Relaxed structures from a DFT study of an adlayer of atomic Al on Mo(111)

They can include metastable forms and reference structures, such as a clean host or a free molecule. Learned potentials proposed many of the starting structures, and made any amorphous part.

A slab (AlMo84), relaxed in rev-vdW-DF2 with the first 42 atoms held:
85
Lattice="11.7814 0 0 -5.8907 10.203 0 0 0 25" pbc="T T F"
Mo 9.257 0.486 6
Mo 1.683 1.943 6
Mo 5.891 3.401 6
Mo -1.683 4.859 6
Mo 2.525 6.316 6
Mo 6.732 7.774 6
Mo -0.841 9.231 6
Mo 6.732 0.972 6.909
Mo -0.841 2.429 6.909
Mo 3.366 3.887 6.909
Mo 7.574 5.344 6.909
Mo 0 6.802 6.909
Mo 4.208 8.26 6.909
Mo -3.366 9.717 6.909
Mo 0 0 7.818
Mo 4.208 1.458 7.818
Mo 8.415 2.915 7.818
Mo 0.842 4.373 7.818
Mo 5.049 5.83 7.818
Mo -2.525 7.288 7.818
Mo 1.683 8.745 7.818
Mo 9.257 0.486 8.727
Mo 1.683 1.943 8.727
Mo 5.891 3.401 8.727
Mo -1.683 4.859 8.727
Mo 2.525 6.316 8.727
Mo 6.732 7.774 8.727
Mo -0.841 9.231 8.727
Mo 6.732 0.972 9.636
Mo -0.841 2.429 9.636
Mo 3.366 3.887 9.636
Mo 7.574 5.344 9.636
Mo 0 6.802 9.636
Mo 4.208 8.26 9.636
Mo -3.366 9.717 9.636
Mo 0 0 10.545
Mo 4.208 1.458 10.545
Mo 8.415 2.915 10.545
Mo 0.842 4.373 10.545
Mo 5.049 5.83 10.545
Mo -2.525 7.288 10.545
Mo 1.683 8.745 10.545
Mo -0.843 9.232 11.449
Mo 9.262 0.486 11.468
Mo 1.681 1.949 11.469
Mo 5.892 3.402 11.468
Mo -1.684 4.855 11.47
Mo 2.525 6.315 11.467
Mo 6.731 7.775 11.468
Mo 6.739 0.976 12.387
Mo -0.843 2.425 12.403
Mo 3.361 3.883 12.4
Mo 7.575 5.34 12.398
Mo 0.003 6.786 12.387
Mo 4.207 8.258 12.399
Mo -3.381 9.717 12.387
Mo 0.011 0 13.301
Mo 4.202 1.466 13.29
Mo 8.403 2.9 13.3
Mo 0.828 4.386 13.302
Mo 5.044 5.829 13.284
Mo -2.535 7.281 13.288
Mo 1.686 8.742 13.287
Mo -0.846 9.227 14.106
Mo 9.26 0.48 14.291
Mo 1.675 1.949 14.293
Mo 5.887 3.397 14.294
Mo -1.694 4.853 14.296
Mo 2.516 6.313 14.297
Mo 6.723 7.78 14.295
Mo -0.849 2.426 15.027
Mo 3.353 3.902 15.025
Mo 7.559 5.328 15.019
Mo 4.217 8.256 15.023
Mo 6.711 0.942 15.062
Mo -0.018 6.828 15.066
Mo -3.342 9.713 15.064
Mo 5.041 5.831 15.736
Mo 11.771 0.004 15.76
Mo 4.185 1.49 15.773
Mo 8.409 2.915 15.757
Mo 0.825 4.364 15.759
Mo -2.56 7.258 15.776
Mo 1.709 8.736 15.776
Al -0.852 9.228 16.719

A slab (Al3Mo84), relaxed in rev-vdW-DF2 with the first 42 atoms held:
87
Lattice="11.7814 0 0 -5.8907 10.203 0 0 0 25" pbc="T T F"
Mo 9.257 0.486 6
Mo 1.683 1.943 6
Mo 5.891 3.401 6
Mo -1.683 4.859 6
Mo 2.525 6.316 6
Mo 6.732 7.774 6
Mo -0.841 9.231 6
Mo 6.732 0.972 6.909
Mo -0.841 2.429 6.909
Mo 3.366 3.887 6.909
Mo 7.574 5.344 6.909
Mo 0 6.802 6.909
Mo 4.208 8.26 6.909
Mo -3.366 9.717 6.909
Mo 0 0 7.818
Mo 4.208 1.458 7.818
Mo 8.415 2.915 7.818
Mo 0.842 4.373 7.818
Mo 5.049 5.83 7.818
Mo -2.525 7.288 7.818
Mo 1.683 8.745 7.818
Mo 9.257 0.486 8.727
Mo 1.683 1.943 8.727
Mo 5.891 3.401 8.727
Mo -1.683 4.859 8.727
Mo 2.525 6.316 8.727
Mo 6.732 7.774 8.727
Mo -0.841 9.231 8.727
Mo 6.732 0.972 9.636
Mo -0.841 2.429 9.636
Mo 3.366 3.887 9.636
Mo 7.574 5.344 9.636
Mo 0 6.802 9.636
Mo 4.208 8.26 9.636
Mo -3.366 9.717 9.636
Mo 0 0 10.545
Mo 4.208 1.458 10.545
Mo 8.415 2.915 10.545
Mo 0.842 4.373 10.545
Mo 5.049 5.83 10.545
Mo -2.525 7.288 10.545
Mo 1.683 8.745 10.545
Mo 9.259 0.483 11.47
Mo 1.681 1.947 11.456
Mo 5.894 3.4 11.456
Mo -1.681 4.86 11.477
Mo 2.524 6.318 11.471
Mo 6.731 7.773 11.471
Mo -0.844 9.229 11.455
Mo 6.744 0.967 12.379
Mo -0.857 2.431 12.382
Mo 3.359 3.894 12.381
Mo 7.586 5.351 12.38
Mo 0.004 6.785 12.384
Mo 4.206 8.256 12.392
Mo -3.374 9.706 12.379
Mo 4.203 1.456 13.301
Mo 8.428 2.9 13.315
Mo 0.843 4.394 13.318
Mo 5.037 5.824 13.301
Mo -2.55 7.282 13.316
Mo 1.678 8.756 13.304
Mo -5.884 10.194 13.304
Mo 1.673 1.946 14.1
Mo 5.896 3.397 14.099
Mo -0.85 9.22 14.101
Mo 9.253 0.484 14.276
Mo -1.685 4.858 14.278
Mo 2.522 6.314 14.281
Mo 6.721 7.772 14.276
Mo 4.2 8.258 15.02
Mo 6.725 0.977 15.132
Mo -0.797 2.418 15.066
Mo 3.362 3.881 15.136
Mo 7.539 5.296 15.063
Mo -0.028 6.853 15.071
Mo -3.368 9.714 15.135
Mo 4.199 1.456 15.838
Mo 8.447 2.924 15.806
Mo 0.804 4.4 15.803
Mo 5.041 5.867 15.788
Mo -2.554 7.25 15.804
Mo 1.705 8.731 15.792
Mo 5.85 10.179 15.794
Al 1.664 1.935 16.731
Al 5.883 3.408 16.733
Al -0.843 9.225 16.733

A slab (Al7Mo84), relaxed in rev-vdW-DF2 with the first 42 atoms held:
91
Lattice="11.7814 0 0 -5.8907 10.203 0 0 0 25" pbc="T T F"
Mo 9.257 0.486 6
Mo 1.683 1.943 6
Mo 5.891 3.401 6
Mo -1.683 4.859 6
Mo 2.525 6.316 6
Mo 6.732 7.774 6
Mo -0.841 9.231 6
Mo 6.732 0.972 6.909
Mo -0.841 2.429 6.909
Mo 3.366 3.887 6.909
Mo 7.574 5.344 6.909
Mo 0 6.802 6.909
Mo 4.208 8.26 6.909
Mo -3.366 9.717 6.909
Mo 0 0 7.818
Mo 4.208 1.458 7.818
Mo 8.415 2.915 7.818
Mo 0.842 4.373 7.818
Mo 5.049 5.83 7.818
Mo -2.525 7.288 7.818
Mo 1.683 8.745 7.818
Mo 9.257 0.486 8.727
Mo 1.683 1.943 8.727
Mo 5.891 3.401 8.727
Mo -1.683 4.859 8.727
Mo 2.525 6.316 8.727
Mo 6.732 7.774 8.727
Mo -0.841 9.231 8.727
Mo 6.732 0.972 9.636
Mo -0.841 2.429 9.636
Mo 3.366 3.887 9.636
Mo 7.574 5.344 9.636
Mo 0 6.802 9.636
Mo 4.208 8.26 9.636
Mo -3.366 9.717 9.636
Mo 0 0 10.545
Mo 4.208 1.458 10.545
Mo 8.415 2.915 10.545
Mo 0.842 4.373 10.545
Mo 5.049 5.83 10.545
Mo -2.525 7.288 10.545
Mo 1.683 8.745 10.545
Mo 9.257 0.484 11.469
Mo 1.683 1.942 11.469
Mo 5.891 3.4 11.469
Mo -1.683 4.857 11.469
Mo 2.525 6.315 11.469
Mo 6.732 7.772 11.469
Mo -0.841 9.23 11.469
Mo 6.729 0.968 12.373
Mo -0.844 2.425 12.373
Mo 3.363 3.883 12.373
Mo 7.571 5.34 12.373
Mo -0.003 6.798 12.373
Mo 4.205 8.256 12.373
Mo -3.369 9.713 12.373
Mo 4.202 1.455 13.331
Mo 8.41 2.913 13.331
Mo 0.836 4.37 13.331
Mo 5.044 5.828 13.331
Mo -2.53 7.286 13.331
Mo 1.678 8.743 13.331
Mo 5.885 10.201 13.331
Mo 9.249 0.482 14.095
Mo 1.675 1.94 14.095
Mo 5.883 3.397 14.095
Mo -1.691 4.855 14.095
Mo 2.517 6.313 14.095
Mo 6.724 7.77 14.095
Mo -0.85 9.228 14.095
Mo 6.724 0.97 15.231
Mo -0.85 2.428 15.231
Mo 3.358 3.885 15.231
Mo 7.566 5.343 15.231
Mo -0.008 6.801 15.231
Mo 4.199 8.258 15.231
Mo -3.374 9.716 15.231
Mo 11.77 0.004 15.851
Mo 4.196 1.461 15.851
Mo 8.404 2.919 15.851
Mo 0.83 4.377 15.851
Mo 5.038 5.834 15.851
Mo -2.536 7.292 15.851
Mo 1.672 8.749 15.851
Al 9.25 0.491 16.772
Al 1.677 1.949 16.772
Al 5.884 3.406 16.772
Al -1.689 4.864 16.773
Al 2.518 6.321 16.773
Al 6.726 7.779 16.772
Al -0.848 9.236 16.773

A slab (Al7Mo84), relaxed in rev-vdW-DF2 with the first 42 atoms held:
91
Lattice="11.7814 0 0 -5.8907 10.203 0 0 0 25" pbc="T T F"
Mo 9.257 0.486 6
Mo 1.683 1.943 6
Mo 5.891 3.401 6
Mo -1.683 4.859 6
Mo 2.525 6.316 6
Mo 6.732 7.774 6
Mo -0.841 9.231 6
Mo 6.732 0.972 6.909
Mo -0.841 2.429 6.909
Mo 3.366 3.887 6.909
Mo 7.574 5.344 6.909
Mo 0 6.802 6.909
Mo 4.208 8.26 6.909
Mo -3.366 9.717 6.909
Mo 0 0 7.818
Mo 4.208 1.458 7.818
Mo 8.415 2.915 7.818
Mo 0.842 4.373 7.818
Mo 5.049 5.83 7.818
Mo -2.525 7.288 7.818
Mo 1.683 8.745 7.818
Mo 9.257 0.486 8.727
Mo 1.683 1.943 8.727
Mo 5.891 3.401 8.727
Mo -1.683 4.859 8.727
Mo 2.525 6.316 8.727
Mo 6.732 7.774 8.727
Mo -0.841 9.231 8.727
Mo 6.732 0.972 9.636
Mo -0.841 2.429 9.636
Mo 3.366 3.887 9.636
Mo 7.574 5.344 9.636
Mo 0 6.802 9.636
Mo 4.208 8.26 9.636
Mo -3.366 9.717 9.636
Mo 0 0 10.545
Mo 4.208 1.458 10.545
Mo 8.415 2.915 10.545
Mo 0.842 4.373 10.545
Mo 5.049 5.83 10.545
Mo -2.525 7.288 10.545
Mo 1.683 8.745 10.545
Mo 9.261 0.488 11.481
Mo 1.679 1.936 11.466
Mo 5.893 3.397 11.462
Mo -1.684 4.854 11.46
Mo 2.528 6.318 11.457
Mo 6.725 7.777 11.469
Mo -0.842 9.232 11.459
Mo -0.003 6.798 12.344
Mo 6.745 0.963 12.382
Mo -0.854 2.412 12.383
Mo 3.36 3.886 12.374
Mo 7.577 5.344 12.37
Mo 4.201 8.268 12.384
Mo -3.368 9.715 12.374
Mo 4.187 1.461 13.325
Mo 8.411 2.901 13.336
Mo 0.848 4.362 13.304
Mo 5.057 5.818 13.326
Mo -2.546 7.285 13.313
Mo 1.693 8.762 13.312
Mo 5.881 10.201 13.345
Mo 1.669 1.944 14.106
Mo 5.891 3.406 14.089
Mo -1.701 4.844 14.101
Mo 2.516 6.311 14.097
Mo 6.746 7.774 14.101
Mo -0.853 9.227 14.095
Mo 9.242 0.465 14.291
Mo 0.006 6.814 14.999
Mo 4.189 8.22 15.148
Mo 6.682 0.951 15.153
Mo -0.821 2.466 15.158
Mo 3.341 3.903 15.242
Mo 7.599 5.318 15.254
Mo -3.388 9.7 15.251
Mo 11.738 0 15.844
Mo 4.188 1.469 15.831
Mo 8.405 2.862 15.831
Mo 5.047 5.843 15.836
Mo 0.798 4.422 15.895
Mo -2.469 7.267 15.899
Mo 1.635 8.705 15.859
Al 1.675 1.958 16.761
Al 5.878 3.415 16.754
Al -1.751 4.797 16.812
Al 2.557 6.295 16.806
Al 6.766 7.758 16.753
Al -0.887 9.28 16.801
Al -0.048 6.777 17.611

A slab (Al8Mo84), relaxed in rev-vdW-DF2 with the first 42 atoms held:
92
Lattice="11.7814 0 0 -5.8907 10.203 0 0 0 25" pbc="T T F"
Mo 9.257 0.486 6
Mo 1.683 1.943 6
Mo 5.891 3.401 6
Mo -1.683 4.859 6
Mo 2.525 6.316 6
Mo 6.732 7.774 6
Mo -0.841 9.231 6
Mo 6.732 0.972 6.909
Mo -0.841 2.429 6.909
Mo 3.366 3.887 6.909
Mo 7.574 5.344 6.909
Mo 0 6.802 6.909
Mo 4.208 8.26 6.909
Mo -3.366 9.717 6.909
Mo 0 0 7.818
Mo 4.208 1.458 7.818
Mo 8.415 2.915 7.818
Mo 0.842 4.373 7.818
Mo 5.049 5.83 7.818
Mo -2.525 7.288 7.818
Mo 1.683 8.745 7.818
Mo 9.257 0.486 8.727
Mo 1.683 1.943 8.727
Mo 5.891 3.401 8.727
Mo -1.683 4.859 8.727
Mo 2.525 6.316 8.727
Mo 6.732 7.774 8.727
Mo -0.841 9.231 8.727
Mo 6.732 0.972 9.636
Mo -0.841 2.429 9.636
Mo 3.366 3.887 9.636
Mo 7.574 5.344 9.636
Mo 0 6.802 9.636
Mo 4.208 8.26 9.636
Mo -3.366 9.717 9.636
Mo 0 0 10.545
Mo 4.208 1.458 10.545
Mo 8.415 2.915 10.545
Mo 0.842 4.373 10.545
Mo 5.049 5.83 10.545
Mo -2.525 7.288 10.545
Mo 1.683 8.745 10.545
Mo 9.261 0.488 11.473
Mo 1.684 1.936 11.472
Mo 5.891 3.4 11.468
Mo -1.684 4.855 11.463
Mo 2.528 6.316 11.463
Mo 6.728 7.775 11.471
Mo -0.843 9.232 11.464
Mo -0.002 6.799 12.345
Mo 6.728 0.964 12.375
Mo -0.845 2.425 12.379
Mo 3.363 3.888 12.373
Mo 7.576 5.341 12.374
Mo 4.207 8.253 12.379
Mo -3.366 9.717 12.378
Mo 4.199 1.46 13.336
Mo 8.407 2.908 13.335
Mo 0.845 4.352 13.314
Mo 5.052 5.828 13.337
Mo -2.547 7.287 13.317
Mo 1.689 8.757 13.317
Mo 5.887 10.2 13.342
Mo 9.238 0.466 14.103
Mo 1.668 1.958 14.103
Mo 5.885 3.397 14.087
Mo -1.692 4.849 14.099
Mo 2.525 6.313 14.098
Mo 6.745 7.771 14.101
Mo -0.855 9.234 14.101
Mo -0.005 6.801 14.989
Mo -0.844 2.445 15.249
Mo 4.18 8.254 15.247
Mo 6.714 0.944 15.256
Mo 3.342 3.906 15.251
Mo 7.595 5.349 15.25
Mo -3.361 9.7 15.252
Mo 4.183 1.474 15.84
Mo 8.398 2.901 15.84
Mo 5.057 5.837 15.842
Mo 11.77 0.003 15.851
Mo 0.807 4.441 15.9
Mo -2.463 7.275 15.908
Mo 1.622 8.691 15.908
Al 9.229 0.466 16.763
Al 1.663 1.973 16.766
Al 5.879 3.403 16.761
Al -1.738 4.802 16.822
Al 2.587 6.305 16.816
Al 6.754 7.773 16.761
Al -0.878 9.303 16.823
Al -0.01 6.808 17.603

A slab (Al8Mo84), relaxed in rev-vdW-DF2 with the first 42 atoms held:
92
Lattice="11.7814 0 0 -5.8907 10.203 0 0 0 25" pbc="T T F"
Mo 9.257 0.486 6
Mo 1.683 1.943 6
Mo 5.891 3.401 6
Mo -1.683 4.859 6
Mo 2.525 6.316 6
Mo 6.732 7.774 6
Mo -0.841 9.231 6
Mo 6.732 0.972 6.909
Mo -0.841 2.429 6.909
Mo 3.366 3.887 6.909
Mo 7.574 5.344 6.909
Mo 0 6.802 6.909
Mo 4.208 8.26 6.909
Mo -3.366 9.717 6.909
Mo 0 0 7.818
Mo 4.208 1.458 7.818
Mo 8.415 2.915 7.818
Mo 0.842 4.373 7.818
Mo 5.049 5.83 7.818
Mo -2.525 7.288 7.818
Mo 1.683 8.745 7.818
Mo 9.257 0.486 8.727
Mo 1.683 1.943 8.727
Mo 5.891 3.401 8.727
Mo -1.683 4.859 8.727
Mo 2.525 6.316 8.727
Mo 6.732 7.774 8.727
Mo -0.841 9.231 8.727
Mo 6.732 0.972 9.636
Mo -0.841 2.429 9.636
Mo 3.366 3.887 9.636
Mo 7.574 5.344 9.636
Mo 0 6.802 9.636
Mo 4.208 8.26 9.636
Mo -3.366 9.717 9.636
Mo 0 0 10.545
Mo 4.208 1.458 10.545
Mo 8.415 2.915 10.545
Mo 0.842 4.373 10.545
Mo 5.049 5.83 10.545
Mo -2.525 7.288 10.545
Mo 1.683 8.745 10.545
Mo 9.256 0.491 11.482
Mo 1.679 1.938 11.461
Mo 5.896 3.399 11.466
Mo -1.683 4.85 11.461
Mo 2.528 6.318 11.457
Mo 6.725 7.774 11.46
Mo -0.84 9.232 11.454
Mo -0.003 6.798 12.348
Mo 6.747 0.961 12.387
Mo -0.854 2.416 12.392
Mo 3.36 3.882 12.376
Mo 7.576 5.34 12.374
Mo 4.203 8.268 12.387
Mo -3.371 9.715 12.351
Mo 11.75 0.002 13.327
Mo 4.199 1.47 13.31
Mo 8.412 2.901 13.347
Mo 0.848 4.365 13.312
Mo 5.056 5.814 13.33
Mo -2.538 7.271 13.296
Mo 1.702 8.764 13.318
Mo 1.668 1.952 14.107
Mo 5.879 3.388 14.101
Mo -1.704 4.859 14.11
Mo 2.523 6.312 14.094
Mo 6.74 7.764 14.102
Mo -0.841 9.231 14.096
Mo 9.256 0.466 14.297
Mo 0 6.825 15.009
Mo -3.387 9.705 15.012
Mo 6.667 0.95 15.172
Mo -0.813 2.453 15.172
Mo 4.213 8.231 15.168
Mo 3.341 3.874 15.257
Mo 7.607 5.333 15.272
Mo 8.409 2.868 15.835
Mo 5.051 5.826 15.826
Mo 4.142 1.415 15.902
Mo 0.8 4.441 15.885
Mo -2.489 7.323 15.929
Mo 1.653 8.706 15.867
Mo -5.855 10.192 15.865
Al 1.636 2.028 16.802
Al 5.866 3.392 16.753
Al -1.751 4.84 16.802
Al 2.582 6.291 16.799
Al 6.741 7.723 16.791
Al -0.803 9.274 16.839
Al 0.012 6.764 17.621
Al -3.391 9.772 17.622

A slab (Al10Mo84), relaxed in rev-vdW-DF2 with the first 42 atoms held:
94
Lattice="11.7814 0 0 -5.8907 10.203 0 0 0 25" pbc="T T F"
Mo 9.257 0.486 6
Mo 1.683 1.943 6
Mo 5.891 3.401 6
Mo -1.683 4.859 6
Mo 2.525 6.316 6
Mo 6.732 7.774 6
Mo -0.841 9.231 6
Mo 6.732 0.972 6.909
Mo -0.841 2.429 6.909
Mo 3.366 3.887 6.909
Mo 7.574 5.344 6.909
Mo 0 6.802 6.909
Mo 4.208 8.26 6.909
Mo -3.366 9.717 6.909
Mo 0 0 7.818
Mo 4.208 1.458 7.818
Mo 8.415 2.915 7.818
Mo 0.842 4.373 7.818
Mo 5.049 5.83 7.818
Mo -2.525 7.288 7.818
Mo 1.683 8.745 7.818
Mo 9.257 0.486 8.727
Mo 1.683 1.943 8.727
Mo 5.891 3.401 8.727
Mo -1.683 4.859 8.727
Mo 2.525 6.316 8.727
Mo 6.732 7.774 8.727
Mo -0.841 9.231 8.727
Mo 6.732 0.972 9.636
Mo -0.841 2.429 9.636
Mo 3.366 3.887 9.636
Mo 7.574 5.344 9.636
Mo 0 6.802 9.636
Mo 4.208 8.26 9.636
Mo -3.366 9.717 9.636
Mo 0 0 10.545
Mo 4.208 1.458 10.545
Mo 8.415 2.915 10.545
Mo 0.842 4.373 10.545
Mo 5.049 5.83 10.545
Mo -2.525 7.288 10.545
Mo 1.683 8.745 10.545
Mo 9.262 0.487 11.46
Mo 1.683 1.942 11.468
Mo 5.887 3.405 11.465
Mo -1.679 4.861 11.461
Mo 2.532 6.316 11.465
Mo 6.729 7.771 11.476
Mo -0.842 9.23 11.461
Mo 6.73 0.97 12.353
Mo -0.84 2.423 12.364
Mo 3.367 3.886 12.382
Mo 7.575 5.344 12.381
Mo -0.002 6.794 12.357
Mo 4.206 8.257 12.385
Mo -3.366 9.721 12.381
Mo 4.185 1.463 13.331
Mo 8.403 2.927 13.303
Mo 0.859 4.367 13.308
Mo 5.047 5.833 13.35
Mo -2.555 7.288 13.328
Mo 1.693 8.737 13.3
Mo 5.897 10.182 13.334
Mo 9.246 0.468 14.108
Mo 1.691 1.954 14.116
Mo 5.894 3.405 14.108
Mo -1.703 4.845 14.11
Mo 2.511 6.317 14.116
Mo 6.738 7.787 14.115
Mo -0.858 9.226 14.098
Mo 6.74 0.961 15.009
Mo -0.848 2.438 15.019
Mo -0.003 6.797 15.011
Mo 3.349 3.882 15.283
Mo 7.595 5.318 15.28
Mo 4.166 8.285 15.277
Mo -3.359 9.719 15.273
Mo 5.038 5.851 15.835
Mo -0.03 0.065 15.912
Mo 4.269 1.458 15.903
Mo 8.412 2.842 15.934
Mo 0.777 4.379 15.926
Mo -2.482 7.26 15.92
Mo 1.596 8.743 15.934
Al 9.227 0.363 16.846
Al 1.75 1.961 16.797
Al 5.888 3.481 16.805
Al 2.525 6.312 16.8
Al 6.73 7.794 16.76
Al -1.8 4.806 16.853
Al -0.96 9.248 16.851
Al 6.671 0.994 17.618
Al -0.829 2.352 17.626
Al -0.063 6.777 17.616

A slab (Al10Mo84), relaxed in rev-vdW-DF2 with the first 42 atoms held:
94
Lattice="11.7814 0 0 -5.8907 10.203 0 0 0 25" pbc="T T F"
Mo 9.257 0.486 6
Mo 1.683 1.943 6
Mo 5.891 3.401 6
Mo -1.683 4.859 6
Mo 2.525 6.316 6
Mo 6.732 7.774 6
Mo -0.841 9.231 6
Mo 6.732 0.972 6.909
Mo -0.841 2.429 6.909
Mo 3.366 3.887 6.909
Mo 7.574 5.344 6.909
Mo 0 6.802 6.909
Mo 4.208 8.26 6.909
Mo -3.366 9.717 6.909
Mo 0 0 7.818
Mo 4.208 1.458 7.818
Mo 8.415 2.915 7.818
Mo 0.842 4.373 7.818
Mo 5.049 5.83 7.818
Mo -2.525 7.288 7.818
Mo 1.683 8.745 7.818
Mo 9.257 0.486 8.727
Mo 1.683 1.943 8.727
Mo 5.891 3.401 8.727
Mo -1.683 4.859 8.727
Mo 2.525 6.316 8.727
Mo 6.732 7.774 8.727
Mo -0.841 9.231 8.727
Mo 6.732 0.972 9.636
Mo -0.841 2.429 9.636
Mo 3.366 3.887 9.636
Mo 7.574 5.344 9.636
Mo 0 6.802 9.636
Mo 4.208 8.26 9.636
Mo -3.366 9.717 9.636
Mo 0 0 10.545
Mo 4.208 1.458 10.545
Mo 8.415 2.915 10.545
Mo 0.842 4.373 10.545
Mo 5.049 5.83 10.545
Mo -2.525 7.288 10.545
Mo 1.683 8.745 10.545
Mo -0.841 9.23 11.45
Mo 9.257 0.494 11.469
Mo 1.678 1.939 11.469
Mo 5.893 3.404 11.466
Mo -1.677 4.855 11.469
Mo 2.526 6.313 11.464
Mo 6.729 7.775 11.465
Mo 6.733 0.969 12.358
Mo -0.842 2.427 12.393
Mo 3.36 3.887 12.382
Mo 7.573 5.335 12.38
Mo -0.002 6.797 12.358
Mo 4.21 8.259 12.379
Mo -3.369 9.718 12.358
Mo 4.194 1.476 13.305
Mo 8.422 2.929 13.334
Mo 0.846 4.353 13.333
Mo 5.045 5.83 13.339
Mo -2.543 7.266 13.303
Mo 1.705 8.74 13.304
Mo 5.87 10.202 13.337
Mo 9.256 0.476 14.112
Mo 1.681 1.953 14.118
Mo 5.87 3.392 14.109
Mo -1.7 4.858 14.119
Mo 2.519 6.329 14.108
Mo 6.737 7.762 14.108
Mo -0.847 9.23 14.088
Mo 6.711 0.958 15.015
Mo -0.004 6.823 15.014
Mo -3.351 9.706 15.017
Mo -0.848 2.426 15.275
Mo 3.351 3.864 15.282
Mo 7.592 5.344 15.279
Mo 4.19 8.28 15.281
Mo 5.04 5.833 15.822
Mo 8.358 2.858 15.898
Mo 0.802 4.444 15.894
Mo 1.638 8.762 15.95
Mo -5.823 10.195 15.902
Mo 4.203 1.42 15.952
Mo -2.502 7.309 15.951
Al 9.324 0.452 16.797
Al 1.665 2.034 16.806
Al 5.832 3.451 16.811
Al -1.766 4.802 16.81
Al 2.576 6.333 16.805
Al 6.704 7.714 16.807
Al -0.853 9.231 16.852
Al 6.791 1.038 17.617
Al 0.002 6.71 17.617
Al -3.468 9.753 17.62

A slab (Al14Mo84), relaxed in rev-vdW-DF2 with the first 42 atoms held:
98
Lattice="11.7814 0 0 -5.8907 10.203 0 0 0 25" pbc="T T F"
Mo 9.257 0.486 6
Mo 1.683 1.943 6
Mo 5.891 3.401 6
Mo -1.683 4.859 6
Mo 2.525 6.316 6
Mo 6.732 7.774 6
Mo -0.841 9.231 6
Mo 6.732 0.972 6.909
Mo -0.841 2.429 6.909
Mo 3.366 3.887 6.909
Mo 7.574 5.344 6.909
Mo 0 6.802 6.909
Mo 4.208 8.26 6.909
Mo -3.366 9.717 6.909
Mo 0 0 7.818
Mo 4.208 1.458 7.818
Mo 8.415 2.915 7.818
Mo 0.842 4.373 7.818
Mo 5.049 5.83 7.818
Mo -2.525 7.288 7.818
Mo 1.683 8.745 7.818
Mo 9.257 0.486 8.727
Mo 1.683 1.943 8.727
Mo 5.891 3.401 8.727
Mo -1.683 4.859 8.727
Mo 2.525 6.316 8.727
Mo 6.732 7.774 8.727
Mo -0.841 9.231 8.727
Mo 6.732 0.972 9.636
Mo -0.841 2.429 9.636
Mo 3.366 3.887 9.636
Mo 7.574 5.344 9.636
Mo 0 6.802 9.636
Mo 4.208 8.26 9.636
Mo -3.366 9.717 9.636
Mo 0 0 10.545
Mo 4.208 1.458 10.545
Mo 8.415 2.915 10.545
Mo 0.842 4.373 10.545
Mo 5.049 5.83 10.545
Mo -2.525 7.288 10.545
Mo 1.683 8.745 10.545
Mo 9.258 0.487 11.455
Mo 1.684 1.945 11.455
Mo 5.892 3.402 11.455
Mo -1.682 4.86 11.455
Mo 2.526 6.317 11.455
Mo 6.733 7.775 11.455
Mo -0.84 9.232 11.455
Mo 6.732 0.971 12.378
Mo -0.842 2.428 12.378
Mo 3.366 3.886 12.378
Mo 7.574 5.343 12.378
Mo 0 6.801 12.378
Mo 4.208 8.258 12.378
Mo -3.366 9.716 12.378
Mo 4.208 1.456 13.298
Mo 8.415 2.914 13.298
Mo 0.842 4.371 13.298
Mo 5.049 5.829 13.298
Mo -2.524 7.286 13.298
Mo 1.683 8.744 13.298
Mo -5.891 10.201 13.298
Mo 9.253 0.488 14.119
Mo 1.68 1.946 14.118
Mo 5.887 3.403 14.119
Mo -1.686 4.861 14.118
Mo 2.521 6.319 14.119
Mo 6.729 7.776 14.118
Mo -0.845 9.234 14.119
Mo 6.732 0.972 15.063
Mo -0.841 2.429 15.063
Mo 3.366 3.887 15.063
Mo 7.574 5.345 15.063
Mo 0 6.802 15.063
Mo 4.208 8.259 15.063
Mo -3.366 9.717 15.063
Mo 11.772 0.005 15.992
Mo 4.198 1.462 15.993
Mo 8.406 2.92 15.993
Mo 0.832 4.378 15.993
Mo 5.04 5.835 15.993
Mo -2.534 7.293 15.992
Mo 1.674 8.75 15.993
Al 9.247 0.496 16.823
Al 1.673 1.954 16.823
Al 5.881 3.411 16.823
Al -1.693 4.87 16.823
Al 2.515 6.326 16.823
Al 6.722 7.784 16.823
Al -0.851 9.242 16.823
Al 6.72 0.984 17.653
Al -0.855 2.443 17.653
Al 3.354 3.9 17.653
Al 7.561 5.358 17.653
Al -0.011 6.816 17.653
Al 4.195 8.272 17.653
Al -3.378 9.73 17.653
